Relaxed crystal structures

Hg7BeSe8 (F-43m), relaxed in r2SCAN+rVV10:
{"group": "F-43m", "cell": {"a": 12.036}, "sites": [["Be", "4a", 0, 0, 0], ["Hg", "4b", 0.5, 0.5, 0.5], ["Hg", "24g", 0.0045, 0.25, 0.25], ["Se", "16e", 0.1116, 0.1116, 0.1116], ["Se", "16e", 0.6252, 0.6252, 0.6252]]}

Hg7BeSe8 (P-42m), relaxed in r2SCAN+rVV10:
{"group": "P-42m", "cell": {"a": 5.997, "c": 12.076}, "sites": [["Be", "1a", 0, 0, 0], ["Hg", "1d", 0.5, 0.5, 0], ["Hg", "4m", 0, 0.5, 0.2359], ["Hg", "1c", 0, 0, 0.5], ["Hg", "1b", 0.5, 0.5, 0.5], ["Se", "4n", 0.2205, 0.2205, 0.1048], ["Se", "4n", 0.2515, 0.2515, 0.6319]]}

HgSe (P42/mnm), relaxed in r2SCAN+rVV10:
{"group": "P4_2/mnm", "cell": {"a": 7.473, "c": 4.374}, "sites": [["Hg", "4g", 0.3155, 0.6845, 0], ["Se", "4f", 0.3204, 0.3204, 0]]}

CdSe (P42/mnm), relaxed in r2SCAN+rVV10:
{"group": "P4_2/mnm", "cell": {"a": 7.389, "c": 4.37}, "sites": [["Cd", "4g", 0.3232, 0.6768, 0], ["Se", "4f", 0.3143, 0.3143, 0]]}

HgSe (P63mc), relaxed in r2SCAN:
{"group": "P6_3mc", "cell": {"a": 4.372, "c": 7.15}, "sites": [["Hg", "2b", "1/3", "2/3", 0], ["Se", "2b", "1/3", "2/3", 0.3757]]}
